Relaxed structures: P4132 Nb3Al2C(100) on Pbca HfO2(001)

2 cells of Nb3Al2C(100) on 2 of HfO2(001), with [01-1] along [010]; the film is strained by +0.6% and −0.5% in the plane and +0.1% along its normal. The learned potential PET-MAD placed the film on the substrate, for up to three pairs of terminations. DFT then relaxed up to 6 Å on each side of the interface, with the rest of the substrate held and the rest of the film rigid, and the same atoms of each slab alone.

The interface (28 Al, 14 C, 56 Hf, 42 Nb and 112 O atoms), relaxed in r2SCAN+rVV10:
252
Lattice="0 9.9676 0 -10.074 0 0 0 0 44.8" pbc="T T F"
O -7.454 4.955 7.186
O -2.417 4.955 7.186
O -5.141 9.943 7.188
O -0.104 9.943 7.188
O -9.768 2.807 7.45
O -4.731 2.807 7.45
O -7.86 7.791 7.449
O -2.823 7.791 7.449
Hf -6.286 3.776 8.213
Hf -1.249 3.776 8.213
Hf -6.305 8.76 8.215
Hf -1.268 8.76 8.215
Hf -9.107 1.214 8.388
Hf -4.07 1.214 8.388
Hf -8.519 6.196 8.387
Hf -3.482 6.196 8.387
O -7.177 2.089 8.796
O -2.14 2.089 8.796
O -5.412 7.073 8.795
O -0.374 7.073 8.795
O -9.982 4.8 9.512
O -4.945 4.8 9.512
O -7.644 9.782 9.514
O -2.607 9.782 9.514
O -7.476 4.78 9.691
O -2.439 4.78 9.691
O -5.113 9.766 9.692
O -0.076 9.766 9.692
O -7.979 7.175 10.149
O -2.942 7.175 10.149
O -9.649 2.192 10.15
O -4.612 2.192 10.15
Hf -6.386 1.139 10.664
Hf -1.349 1.139 10.664
Hf -6.202 6.123 10.662
Hf -1.165 6.123 10.662
Hf -8.776 3.841 11.047
Hf -3.739 3.841 11.047
Hf -8.851 8.825 11.047
Hf -3.814 8.825 11.047
O -6.966 2.874 11.543
O -1.929 2.874 11.543
O -5.626 7.86 11.542
O -0.589 7.86 11.542
O -7.599 0.21 12.093
O -2.562 0.21 12.093
O -10.028 5.194 12.092
O -4.991 5.194 12.092
O -5.088 0.265 12.262
O -0.051 0.265 12.262
O -7.502 5.249 12.262
O -2.465 5.249 12.262
O -9.412 2.902 12.843
O -4.375 2.902 12.843
O -8.218 7.885 12.843
O -3.181 7.885 12.843
Hf -6.267 3.836 13.305
Hf -1.23 3.836 13.305
Hf -6.325 8.819 13.305
Hf -1.288 8.819 13.305
Hf -8.786 1.148 13.671
Hf -3.749 1.148 13.671
Hf -8.844 6.132 13.671
Hf -3.807 6.132 13.671
O -6.893 2.082 14.133
O -1.856 2.082 14.133
O -5.699 7.066 14.133
O -0.662 7.066 14.133
O -7.568 4.749 14.73
O -2.531 4.749 14.73
O -10.062 9.733 14.73
O -5.025 9.733 14.73
O -5.049 4.749 14.852
O -0.012 4.749 14.852
O -7.543 9.733 14.852
O -2.506 9.733 14.852
O -9.412 2.082 15.45
O -4.375 2.082 15.45
O -8.218 7.066 15.45
O -3.181 7.066 15.45
Hf -6.267 1.148 15.912
Hf -1.23 1.148 15.912
Hf -6.325 6.132 15.912
Hf -1.288 6.132 15.912
Hf -8.786 3.836 16.277
Hf -3.749 3.836 16.277
Hf -8.844 8.819 16.277
Hf -3.807 8.819 16.277
O -6.893 2.902 16.74
O -1.856 2.902 16.74
O -5.699 7.885 16.74
O -0.662 7.885 16.74
O -7.568 0.234 17.337
O -2.531 0.234 17.337
O -10.062 5.218 17.337
O -5.025 5.218 17.337
O -5.049 0.234 17.459
O -0.012 0.234 17.459
O -7.543 5.218 17.459
O -2.506 5.218 17.459
O -9.412 2.902 18.056
O -4.375 2.902 18.056
O -8.218 7.885 18.056
O -3.181 7.885 18.056
Hf -6.267 3.836 18.519
Hf -1.23 3.836 18.519
Hf -6.325 8.819 18.519
Hf -1.288 8.819 18.519
Hf -8.786 1.148 18.884
Hf -3.749 1.148 18.884
Hf -8.844 6.132 18.884
Hf -3.807 6.132 18.884
O -6.893 2.082 19.346
O -1.856 2.082 19.346
O -5.699 7.066 19.346
O -0.662 7.066 19.346
O -7.582 4.743 19.932
O -2.546 4.734 19.944
O -10.038 9.707 19.939
O -5.021 9.738 19.928
O -2.507 9.718 20.046
O -0.022 4.748 20.087
O -5.057 4.762 20.086
O -7.524 9.759 20.108
O -9.421 2.092 20.657
O -4.385 2.089 20.682
O -3.16 7.049 20.686
O -8.211 7.089 20.667
Hf -1.221 1.141 21.1
Hf -1.309 6.079 21.119
Hf -6.26 1.159 21.166
Hf -6.329 6.15 21.163
Hf -8.781 3.829 21.487
Hf -3.8 3.855 21.53
Hf -3.869 8.787 21.457
Hf -8.749 8.864 21.541
O -1.92 2.876 21.95
O -5.735 7.933 21.928
O -6.914 2.893 21.969
O -0.511 7.746 22.03
O -2.539 0.156 22.476
O -10.059 0.234 22.561
O -5.021 0.227 22.63
O -7.608 5.243 22.573
O -5.053 5.195 22.613
O -0.055 5.152 22.611
O -7.518 0.255 22.687
O -2.518 5.179 22.694
O -3.19 7.88 23.341
O -9.355 2.95 23.36
O -4.445 2.936 23.35
O -8.135 7.963 23.385
Hf -1.293 8.802 23.561
Hf -1.235 3.745 23.751
Hf -6.441 3.87 23.785
Hf -3.667 1.22 23.93
Hf -8.971 6.275 23.945
Hf -6.184 8.865 23.884
Hf -8.783 1.192 24.195
O -1.617 1.831 24.238
Hf -3.747 6.102 24.178
O -5.582 7.02 24.322
O -7.034 2.135 24.686
O -0.816 7.168 24.731
O -0.003 9.546 24.94
O -7.639 5.152 25.002
O -4.919 0.046 25.138
O -2.371 4.626 25.246
Nb -1.134 1.123 26.112
Nb -6.002 6.076 26.127
Al -0.018 8.172 26.168
Al -5.029 3.419 26.368
C -9.123 1.456 26.471
C -3.959 6.437 26.483
Nb -3.845 0.81 26.794
Nb -7.057 1.298 26.83
Al -2.481 3.418 26.807
Nb -8.737 5.634 26.835
Al -7.537 8.356 26.875
Nb -1.93 6.168 26.988
Nb -9.783 3.16 27.692
Nb -4.708 8.119 27.755
Al -1.935 9.01 27.874
Al -6.931 4.029 28.014
C -5.333 0.268 28.182
C -0.202 5.27 28.232
Nb -9.403 0.318 28.37
Nb -4.324 5.308 28.404
Al -1.938 1.585 28.749
Al -6.952 6.569 28.741
Nb -9.824 7.378 28.829
Nb -4.797 2.373 28.915
Nb -1.78 4.494 29.454
Nb -6.851 9.463 29.454
Al -7.701 2.237 29.67
Al -2.64 7.263 29.656
Nb -3.924 9.846 30.04
C -3.893 3.998 30.082
Nb -8.957 4.867 30.055
C -8.949 8.989 30.074
Al -0.127 2.276 30.457
Al -5.151 7.259 30.467
Nb -0.989 9.433 30.647
Nb -6.026 4.44 30.674
Nb -3.051 2.403 31.301
Nb -8.107 7.389 31.286
Al -5.9 1.56 31.457
Al -0.863 6.543 31.457
Nb -8.518 0.312 31.843
C -2.669 0.316 31.847
C -7.706 5.3 31.847
Nb -3.481 5.296 31.843
Al -0.862 4.048 32.233
Al -5.899 9.031 32.233
Nb -8.109 3.204 32.413
Nb -3.072 8.187 32.413
Nb -0.996 1.157 33.014
Nb -6.033 6.141 33.014
Al -5.18 3.332 33.233
Al -0.142 8.315 33.233
Nb -3.929 0.736 33.627
C -8.945 1.586 33.601
Nb -8.966 5.72 33.627
C -3.908 6.57 33.601
Al -2.668 3.332 34.012
Al -7.705 8.316 34.012
Nb -6.837 1.129 34.207
Nb -1.8 6.113 34.207
Nb -9.826 3.216 34.789
Nb -4.788 8.2 34.789
Al -6.983 4.04 34.979
Al -1.946 9.024 34.979
Nb -9.429 0.336 35.308
Nb -4.392 5.32 35.308
C -5.262 0.306 35.455
C -0.225 5.29 35.455
Al -1.973 1.551 35.793
Al -7.01 6.535 35.793
Nb -4.755 2.406 35.955
Nb -9.793 7.389 35.955
Nb -1.982 4.39 36.597
Nb -7.019 9.374 36.597
Al -7.59 2.304 36.847
Al -2.554 7.287 36.847
Nb -8.918 4.794 36.914
Nb -3.881 9.777 36.914
C -4.004 4.103 37.105
C -9.041 9.086 37.105
Al -0.145 2.337 37.503
Al -5.182 7.321 37.503
Nb -5.864 4.542 37.595
Nb -0.827 9.525 37.595

The strained slab of P4132 Nb3Al2C(100) alone (28 Al, 14 C and 42 Nb atoms), relaxed in r2SCAN+rVV10:
84
Lattice="0 9.9676 0 -10.074 0 0 0 0 25.6" pbc="T T F"
Nb -0.86 1.062 7.049
Nb -5.897 6.046 7.049
Al -5.155 3.281 7.098
Al -0.118 8.264 7.098
C -9.052 1.473 7.504
C -4.015 6.456 7.504
Nb -3.871 0.827 7.732
Nb -8.908 5.811 7.732
Al -2.525 3.324 7.771
Al -7.561 8.307 7.771
Nb -7.019 1.254 8.056
Nb -1.982 6.238 8.056
Nb -9.762 3.226 8.646
Nb -4.725 8.21 8.646
Al -6.975 4.051 8.836
Al -1.938 9.034 8.836
C -5.259 0.314 9.167
C -0.222 5.297 9.167
Nb -9.439 0.302 9.331
Nb -4.402 5.285 9.331
Al -1.93 1.579 9.645
Al -6.967 6.563 9.645
Nb -4.788 2.403 9.85
Nb -9.825 7.387 9.85
Nb -1.796 4.512 10.419
Nb -6.833 9.496 10.419
Al -7.698 2.294 10.629
Al -2.661 7.278 10.629
C -3.887 4.021 11.034
Nb -8.957 4.878 11.012
C -8.924 9.005 11.034
Nb -3.92 9.862 11.012
Al -0.137 2.29 11.398
Al -5.174 7.274 11.398
Nb -6.023 4.461 11.614
Nb -0.986 9.445 11.614
Nb -3.056 2.418 12.257
Nb -8.093 7.402 12.257
Al -5.898 1.575 12.41
Al -0.861 6.559 12.41
Nb -8.516 0.328 12.797
C -2.667 0.332 12.8
C -7.704 5.315 12.8
Nb -3.479 5.312 12.797
Al -0.86 4.063 13.186
Al -5.897 9.047 13.186
Nb -8.107 3.219 13.366
Nb -3.07 8.203 13.366
Nb -0.994 1.173 13.967
Nb -6.031 6.157 13.967
Al -5.178 3.347 14.186
Al -0.141 8.331 14.186
Nb -3.927 0.752 14.58
C -8.943 1.602 14.554
Nb -8.964 5.735 14.58
C -3.906 6.586 14.554
Al -2.667 3.348 14.966
Al -7.704 8.332 14.966
Nb -6.835 1.145 15.16
Nb -1.798 6.128 15.16
Nb -9.824 3.232 15.742
Nb -4.787 8.216 15.742
Al -6.981 4.056 15.933
Al -1.944 9.04 15.933
Nb -9.427 0.351 16.262
Nb -4.39 5.335 16.262
C -5.26 0.322 16.408
C -0.223 5.306 16.408
Al -1.971 1.567 16.747
Al -7.008 6.55 16.747
Nb -4.754 2.421 16.908
Nb -9.791 7.405 16.908
Nb -1.981 4.406 17.55
Nb -7.018 9.389 17.55
Al -7.589 2.319 17.8
Al -2.552 7.303 17.8
Nb -8.916 4.809 17.868
Nb -3.879 9.793 17.868
C -4.002 4.118 18.058
C -9.039 9.102 18.058
Al -0.143 2.352 18.457
Nb -5.862 4.557 18.549
Al -5.18 7.336 18.457
Nb -0.825 9.541 18.549

The interface (28 Al, 14 C, 56 Hf, 42 Nb and 112 O atoms), relaxed in r2SCAN+rVV10:
252
Lattice="0 9.9676 0 -10.074 0 0 0 0 44.8" pbc="T T F"
O -7.454 4.955 7.165
O -2.417 4.955 7.165
O -5.141 9.943 7.167
O -0.104 9.943 7.167
O -9.768 2.807 7.429
O -4.731 2.807 7.429
O -7.86 7.791 7.428
O -2.823 7.791 7.428
Hf -6.286 3.776 8.192
Hf -1.249 3.776 8.192
Hf -6.305 8.76 8.194
Hf -1.268 8.76 8.194
Hf -9.107 1.214 8.367
Hf -4.07 1.214 8.367
Hf -8.519 6.196 8.367
Hf -3.482 6.196 8.367
O -7.177 2.089 8.775
O -2.14 2.089 8.775
O -5.412 7.073 8.774
O -0.374 7.073 8.774
O -9.982 4.8 9.491
O -4.945 4.8 9.491
O -7.644 9.782 9.493
O -2.607 9.782 9.493
O -7.476 4.78 9.67
O -2.439 4.78 9.67
O -5.113 9.766 9.671
O -0.076 9.766 9.671
O -9.649 2.192 10.129
O -4.612 2.192 10.129
O -7.979 7.175 10.128
O -2.942 7.175 10.128
Hf -6.386 1.139 10.643
Hf -1.349 1.139 10.643
Hf -6.202 6.123 10.641
Hf -1.165 6.123 10.641
Hf -8.776 3.841 11.026
Hf -3.739 3.841 11.026
Hf -8.851 8.825 11.026
Hf -3.814 8.825 11.026
O -6.966 2.874 11.522
O -1.929 2.874 11.522
O -5.626 7.86 11.521
O -0.589 7.86 11.521
O -7.599 0.21 12.072
O -2.562 0.21 12.072
O -10.028 5.194 12.071
O -4.991 5.194 12.071
O -5.088 0.265 12.242
O -0.051 0.265 12.242
O -7.502 5.249 12.241
O -2.465 5.249 12.241
O -9.412 2.902 12.822
O -4.375 2.902 12.822
O -8.218 7.885 12.822
O -3.181 7.885 12.822
Hf -6.267 3.836 13.284
Hf -1.23 3.836 13.284
Hf -6.325 8.819 13.284
Hf -1.288 8.819 13.284
Hf -8.786 1.148 13.65
Hf -3.749 1.148 13.65
Hf -8.844 6.132 13.65
Hf -3.807 6.132 13.65
O -6.893 2.082 14.112
O -1.856 2.082 14.112
O -5.699 7.066 14.112
O -0.662 7.066 14.112
O -7.568 4.749 14.709
O -2.531 4.749 14.709
O -10.062 9.733 14.709
O -5.025 9.733 14.709
O -5.049 4.749 14.831
O -0.012 4.749 14.831
O -7.543 9.733 14.831
O -2.506 9.733 14.831
O -9.412 2.082 15.429
O -4.375 2.082 15.429
O -8.218 7.066 15.429
O -3.181 7.066 15.429
Hf -6.267 1.148 15.891
Hf -1.23 1.148 15.891
Hf -6.325 6.132 15.891
Hf -1.288 6.132 15.891
Hf -8.786 3.836 16.256
Hf -3.749 3.836 16.256
Hf -8.844 8.819 16.256
Hf -3.807 8.819 16.256
O -6.893 2.902 16.718
O -1.856 2.902 16.718
O -5.699 7.885 16.718
O -0.662 7.885 16.718
O -7.568 0.234 17.316
O -2.531 0.234 17.316
O -10.062 5.218 17.316
O -5.025 5.218 17.316
O -5.049 0.234 17.438
O -0.012 0.234 17.438
O -7.543 5.218 17.438
O -2.506 5.218 17.438
O -9.412 2.902 18.035
O -4.375 2.902 18.035
O -8.218 7.885 18.035
O -3.181 7.885 18.035
Hf -6.267 3.836 18.498
Hf -1.23 3.836 18.498
Hf -6.325 8.819 18.498
Hf -1.288 8.819 18.498
Hf -8.786 1.148 18.863
Hf -3.749 1.148 18.863
Hf -8.844 6.132 18.863
Hf -3.807 6.132 18.863
O -6.893 2.082 19.325
O -1.856 2.082 19.325
O -5.699 7.066 19.325
O -0.662 7.066 19.325
O -7.568 4.742 19.948
O -2.561 4.703 19.924
O -10.051 9.718 19.936
O -4.999 9.714 19.902
O -0.007 4.73 20.007
O -7.539 9.721 20.017
O -5.061 4.773 20.066
O -2.491 9.756 20.083
O -4.405 2.131 20.637
O -3.17 7.084 20.609
O -9.447 2.09 20.659
O -8.179 7.055 20.689
Hf -6.273 1.145 21.061
Hf -1.203 1.141 21.142
Hf -1.288 6.075 21.066
Hf -6.327 6.108 21.157
Hf -8.809 3.855 21.52
Hf -3.809 3.881 21.505
Hf -8.81 8.825 21.479
Hf -3.776 8.806 21.47
O -0.556 7.776 21.926
O -6.945 2.844 21.957
O -5.62 7.866 22.008
O -2.055 2.768 22.074
O -7.567 0.254 22.47
O -4.976 0.323 22.494
O -0.058 5.156 22.455
O -2.576 5.275 22.528
O -2.401 0.084 22.622
O -5.106 5.114 22.613
O -10.071 0.13 22.672
O -7.556 5.15 22.742
O -9.549 2.89 23.275
O -3.022 7.82 23.258
O -8.226 8.037 23.408
O -4.444 2.898 23.537
Hf -1.302 4.034 23.635
Hf -1.124 8.483 23.69
Hf -6.36 9.05 23.663
Hf -6.386 3.505 23.822
Hf -3.583 1.153 23.912
Hf -4.039 6.324 24.12
Hf -9.021 1.191 24.227
O -6.014 7.004 24.397
Hf -8.046 6.22 24.473
O -7.096 1.772 24.573
O -2.035 2.375 24.712
O -0.046 6.954 24.757
O -4.801 9.769 24.85
O -2.858 4.894 24.913
O -0.4 9.716 25.158
O -7.183 4.537 25.363
Nb -3.751 3.308 25.959
C -3.691 7.43 26.04
Nb -8.759 8.469 25.963
Al -0.088 5.66 26.241
C -9.237 1.9 26.406
Nb -0.841 2.969 26.438
Nb -5.784 7.805 26.391
Al -4.684 0.622 26.462
Nb -7.536 0.772 26.807
Al -5.912 4.93 26.796
Al -0.607 0.176 26.999
Nb -2.812 5.777 26.963
Nb -8.374 3.694 27.583
C -7.389 8.697 27.557
C -2.474 3.683 27.652
Nb -3.224 8.571 27.767
Al -5.639 2.537 27.965
Nb -7.878 6.595 28.053
Al -0.612 7.497 28.051
Nb -2.79 1.556 28.19
Nb -0.768 4.53 28.807
Nb -5.746 9.48 28.804
Al -4.966 6.618 28.893
Al -9.945 1.741 28.958
C -8.728 4.934 29.298
Nb -8.701 9.135 29.318
Nb -3.685 4.13 29.369
C -3.649 9.937 29.42
Al -7.429 1.725 29.693
Al -2.43 6.711 29.757
Nb -6.625 4.524 29.878
Nb -1.501 9.516 29.919
Nb -4.546 1.609 30.568
Nb -9.55 6.572 30.554
Al -1.689 2.437 30.746
Al -6.724 7.4 30.709
Nb -9.148 3.674 31.107
C -4.964 3.698 31.125
C -9.941 8.667 31.118
Nb -4.107 8.656 31.129
Al -1.694 4.923 31.515
Al -6.731 9.906 31.515
Nb -9.554 0.787 31.696
Nb -4.517 5.771 31.696
Nb -6.588 2.83 32.328
Nb -1.551 7.813 32.328
Al -2.402 0.636 32.495
Al -7.439 5.62 32.495
C -8.695 2.435 32.905
Nb -3.669 3.245 32.885
C -3.658 7.419 32.905
Nb -8.706 8.229 32.885
Al -4.923 0.64 33.286
Al -9.96 5.624 33.286
Nb -0.731 2.844 33.463
Nb -5.768 7.827 33.463
Nb -7.839 0.792 34.1
Nb -2.802 5.776 34.1
Al -5.633 4.94 34.286
Al -0.596 9.924 34.286
Nb -8.237 3.687 34.682
C -2.388 3.673 34.656
C -7.425 8.657 34.656
Nb -3.2 8.671 34.682
Al -5.628 2.448 35.075
Al -0.591 7.432 35.075
Nb -2.811 1.568 35.168
Nb -7.848 6.552 35.168
Nb -0.679 4.495 35.865
Nb -5.716 9.478 35.865
Al -9.957 1.728 36.139
Al -4.92 6.712 36.139
Nb -3.705 4.123 36.262
Nb -8.742 9.107 36.262
C -8.701 4.902 36.514
C -3.664 9.886 36.514
Al -7.293 1.647 36.893
Al -2.256 6.63 36.893
Nb -6.68 4.568 36.954
Nb -1.643 9.552 36.954
Nb -4.436 1.623 37.482
Nb -9.473 6.607 37.482
Al -1.862 2.533 37.7
Al -6.899 7.517 37.7

The strained slab of P4132 Nb3Al2C(100) alone (28 Al, 14 C and 42 Nb atoms), relaxed in r2SCAN+rVV10:
84
Lattice="0 9.9676 0 -10.074 0 0 0 0 25.6" pbc="T T F"
C -8.786 2.53 6.961
Nb -3.713 3.238 7.023
Nb -8.883 8.37 7.063
Al -4.843 0.659 7.172
Al -9.872 5.663 7.184
Nb -0.668 2.925 7.309
Nb -5.896 8.082 7.3
C -4.294 6.907 7.623
Nb -7.887 0.933 7.789
Nb -2.66 5.705 7.879
Al -5.511 5.128 7.97
Al -0.702 0.045 8.101
C -2.326 3.667 8.505
C -7.503 8.796 8.495
Nb -8.219 3.758 8.582
Nb -3.339 8.655 8.638
Al -5.62 2.512 8.893
Al -0.649 7.482 8.91
Nb -2.795 1.598 9.069
Nb -7.838 6.636 9.061
Nb -0.705 4.476 9.719
Nb -5.842 9.517 9.726
Al -9.939 1.749 9.897
Al -4.936 6.755 9.872
Nb -3.652 4.152 10.267
C -8.685 5.006 10.289
Nb -8.746 9.163 10.281
C -3.707 9.966 10.284
Al -7.421 1.775 10.642
Al -2.399 6.726 10.658
Nb -6.534 4.586 10.844
Nb -1.571 9.53 10.864
Nb -4.508 1.611 11.504
Nb -9.557 6.614 11.495
Al -1.679 2.454 11.668
Al -6.73 7.451 11.658
Nb -9.117 3.701 12.041
Nb -4.115 8.673 12.042
C -4.913 3.709 12.051
C -9.969 8.7 12.059
Al -1.683 4.955 12.451
Al -6.72 9.939 12.451
Nb -9.543 0.819 12.632
Nb -4.506 5.803 12.632
Nb -6.577 2.862 13.263
Nb -1.54 7.846 13.263
Al -2.391 0.669 13.431
Al -7.428 5.652 13.431
C -8.684 2.467 13.841
Nb -3.658 3.278 13.82
C -3.647 7.451 13.841
Nb -8.695 8.262 13.82
Al -4.912 0.673 14.222
Al -9.949 5.657 14.222
Nb -0.72 2.876 14.399
Nb -5.757 7.86 14.399
Nb -7.828 0.825 15.036
Nb -2.791 5.809 15.036
Al -5.622 4.972 15.222
Al -0.585 9.956 15.222
Nb -8.226 3.72 15.618
C -2.377 3.706 15.591
C -7.413 8.689 15.591
Nb -3.189 8.703 15.618
Al -5.617 2.481 16.01
Al -0.58 7.465 16.01
Nb -2.8 1.601 16.104
Nb -7.837 6.584 16.104
Nb -0.668 4.527 16.8
Nb -5.705 9.511 16.8
Al -9.946 1.761 17.075
Al -4.909 6.745 17.075
Nb -3.694 4.156 17.198
Nb -8.731 9.14 17.198
C -8.69 4.935 17.45
C -3.653 9.919 17.45
Al -7.282 1.679 17.829
Al -2.245 6.663 17.829
Nb -6.669 4.601 17.889
Nb -1.632 9.585 17.889
Nb -4.425 1.656 18.418
Nb -9.462 6.639 18.418
Al -1.851 2.566 18.636
Al -6.888 7.549 18.636

The interface (28 Al, 14 C, 56 Hf, 42 Nb and 112 O atoms), relaxed in r2SCAN+rVV10:
252
Lattice="0 9.9676 0 -10.074 0 0 0 0 44.8" pbc="T T F"
O -7.454 4.955 7.223
O -2.417 4.955 7.223
O -5.141 9.943 7.225
O -0.104 9.943 7.225
O -9.768 2.807 7.486
O -4.731 2.807 7.486
O -7.86 7.791 7.486
O -2.823 7.791 7.486
Hf -6.286 3.776 8.249
Hf -1.249 3.776 8.249
Hf -6.305 8.76 8.251
Hf -1.268 8.76 8.251
Hf -9.107 1.214 8.425
Hf -4.07 1.214 8.425
Hf -8.519 6.196 8.424
Hf -3.482 6.196 8.424
O -7.177 2.089 8.832
O -2.14 2.089 8.832
O -5.412 7.073 8.831
O -0.374 7.073 8.831
O -9.982 4.8 9.549
O -4.945 4.8 9.549
O -7.644 9.782 9.55
O -2.607 9.782 9.55
O -7.476 4.78 9.728
O -2.439 4.78 9.728
O -5.113 9.766 9.728
O -0.076 9.766 9.728
O -9.649 2.192 10.187
O -4.612 2.192 10.187
O -7.979 7.175 10.186
O -2.942 7.175 10.186
Hf -6.386 1.139 10.701
Hf -1.349 1.139 10.701
Hf -6.202 6.123 10.698
Hf -1.165 6.123 10.698
Hf -8.776 3.841 11.083
Hf -3.739 3.841 11.083
Hf -8.851 8.825 11.084
Hf -3.814 8.825 11.084
O -6.966 2.874 11.579
O -1.929 2.874 11.579
O -5.626 7.86 11.579
O -0.589 7.86 11.579
O -7.599 0.21 12.129
O -2.562 0.21 12.129
O -10.028 5.194 12.129
O -4.991 5.194 12.129
O -5.088 0.265 12.299
O -0.051 0.265 12.299
O -7.502 5.249 12.299
O -2.465 5.249 12.299
O -9.412 2.902 12.879
O -4.375 2.902 12.879
O -8.218 7.885 12.879
O -3.181 7.885 12.879
Hf -6.267 3.836 13.341
Hf -1.23 3.836 13.341
Hf -6.325 8.819 13.341
Hf -1.288 8.819 13.341
Hf -8.786 1.148 13.707
Hf -3.749 1.148 13.707
Hf -8.844 6.132 13.707
Hf -3.807 6.132 13.707
O -6.893 2.082 14.169
O -1.856 2.082 14.169
O -5.699 7.066 14.169
O -0.662 7.066 14.169
O -7.568 4.749 14.767
O -2.531 4.749 14.767
O -10.062 9.733 14.767
O -5.025 9.733 14.767
O -5.049 4.749 14.889
O -0.012 4.749 14.889
O -7.543 9.733 14.889
O -2.506 9.733 14.889
O -9.412 2.082 15.486
O -4.375 2.082 15.486
O -8.218 7.066 15.486
O -3.181 7.066 15.486
Hf -6.267 1.148 15.948
Hf -1.23 1.148 15.948
Hf -6.325 6.132 15.948
Hf -1.288 6.132 15.948
Hf -8.786 3.836 16.314
Hf -3.749 3.836 16.314
Hf -8.844 8.819 16.314
Hf -3.807 8.819 16.314
O -6.893 2.902 16.776
O -1.856 2.902 16.776
O -5.699 7.885 16.776
O -0.662 7.885 16.776
O -7.568 0.234 17.373
O -2.531 0.234 17.373
O -10.062 5.218 17.373
O -5.025 5.218 17.373
O -5.049 0.234 17.496
O -0.012 0.234 17.496
O -7.543 5.218 17.496
O -2.506 5.218 17.496
O -9.412 2.902 18.093
O -4.375 2.902 18.093
O -8.218 7.885 18.093
O -3.181 7.885 18.093
Hf -6.267 3.836 18.555
Hf -1.23 3.836 18.555
Hf -6.325 8.819 18.555
Hf -1.288 8.819 18.555
Hf -8.786 1.148 18.921
Hf -3.749 1.148 18.921
Hf -8.844 6.132 18.921
Hf -3.807 6.132 18.921
O -6.893 2.082 19.383
O -1.856 2.082 19.383
O -5.699 7.066 19.383
O -0.662 7.066 19.383
O -7.582 4.734 19.981
O -2.54 4.753 19.967
O -10.066 9.725 19.986
O -4.994 9.717 19.968
O -5.051 4.754 20.101
O -7.545 9.725 20.095
O -2.496 9.748 20.125
O -0.014 4.744 20.158
O -9.404 2.073 20.733
O -4.381 2.097 20.683
O -8.223 7.07 20.707
O -3.158 7.088 20.73
Hf -6.279 1.16 21.141
Hf -1.223 1.164 21.193
Hf -6.338 6.109 21.165
Hf -1.283 6.128 21.18
Hf -3.755 3.829 21.521
Hf -8.876 8.804 21.529
Hf -3.782 8.845 21.517
Hf -8.805 3.823 21.611
O -5.616 7.874 21.915
O -6.913 2.882 22.011
O -1.861 2.908 21.979
O -0.683 7.84 22.082
O -7.567 0.209 22.556
O -5.022 0.29 22.585
O -5.058 5.164 22.585
O -2.531 5.246 22.637
O -2.517 0.186 22.66
O -0.031 0.235 22.709
O -7.561 5.203 22.672
O -10.059 5.271 22.71
O -8.257 7.91 23.345
O -4.4 2.914 23.358
O -9.417 2.928 23.476
Hf -6.301 8.866 23.645
O -3.107 7.879 23.652
Hf -6.302 3.779 23.818
Hf -1.307 3.931 23.802
Hf -1.188 8.822 23.89
Hf -3.707 1.155 24.108
Hf -3.91 6.114 24.07
Hf -8.77 0.982 24.187
Hf -8.772 6.134 24.188
O -5.884 7.013 24.313
O -1.944 2.146 24.521
O -7.165 2.191 24.63
O -4.914 9.698 24.915
O -2.627 4.96 25.131
O -0.34 7.095 25.059
O -7.464 4.916 25.157
O -9.884 9.607 25.25
Nb -8.693 3.314 25.943
Al -1.106 2.122 26.11
Al -5.887 7.061 26.087
Nb -3.44 8.516 26.057
Nb -6.195 0.327 26.573
Nb -1.13 5.262 26.621
Al -0.452 8.22 26.609
Al -5.261 3.021 26.816
Nb -3.975 5.557 27.134
C -9.241 4.901 27.241
Nb -9.182 0.671 27.251
C -4.205 9.964 27.343
Al -7.835 8.06 27.532
Nb -7.104 5.21 27.611
Nb -2.108 0.264 27.835
Al -2.838 3.034 27.781
Al -7.199 2.374 28.442
Al -2.135 7.348 28.449
Nb -4.981 8.162 28.438
Nb -10.056 3.2 28.484
C -5.348 6.052 28.875
C -0.32 1.099 28.978
Nb -9.604 6.082 28.984
Nb -4.617 1.104 29.073
Al -7.197 9.835 29.334
Al -2.131 4.887 29.376
Nb -4.981 4.012 29.52
Nb -9.998 8.95 29.48
Nb -7.035 6.891 30.126
Nb -2.003 1.941 30.22
Al -7.871 4.127 30.318
Al -2.854 9.095 30.355
Nb -4.102 6.518 30.735
C -9.132 7.351 30.738
Nb -9.141 1.54 30.768
C -4.113 2.388 30.765
Al -0.314 4.146 31.14
Al -5.388 9.114 31.116
Nb -6.241 1.97 31.313
Nb -1.186 6.933 31.282
Nb -3.249 3.996 31.948
Nb -8.286 8.979 31.948
Al -6.077 4.842 32.129
Al -1.04 9.826 32.129
C -7.883 1.102 32.519
Nb -3.658 1.106 32.515
Nb -8.695 6.089 32.515
C -2.846 6.086 32.519
Al -1.036 2.353 32.902
Al -6.073 7.337 32.902
Nb -8.282 3.189 33.072
Nb -3.245 8.173 33.072
Nb -6.219 0.259 33.689
Nb -1.181 5.242 33.689
Al -5.346 3.072 33.903
Al -0.309 8.056 33.903
Nb -9.132 0.65 34.29
C -9.119 4.81 34.254
Nb -4.095 5.634 34.29
C -4.082 9.794 34.254
Al -2.837 3.079 34.675
Al -7.874 8.062 34.675
Nb -1.966 0.298 34.888
Nb -7.003 5.282 34.888
Nb -10.004 3.195 35.494
Nb -4.967 8.179 35.494
Al -7.152 2.36 35.635
Al -2.115 7.344 35.635
Nb -4.544 1.128 35.922
Nb -9.581 6.112 35.922
C -0.327 1.082 36.098
C -5.364 6.066 36.098
Al -2.051 4.807 36.487
Al -7.088 9.791 36.487
Nb -4.926 3.953 36.761
Nb -9.963 8.937 36.761
Nb -2.028 1.849 37.284
Nb -7.065 6.833 37.284
Al -8.018 4.165 37.405
Al -2.981 9.149 37.405
Nb -9.008 1.488 37.535
Nb -3.971 6.472 37.535
C -3.977 2.309 37.57
C -9.014 7.292 37.57
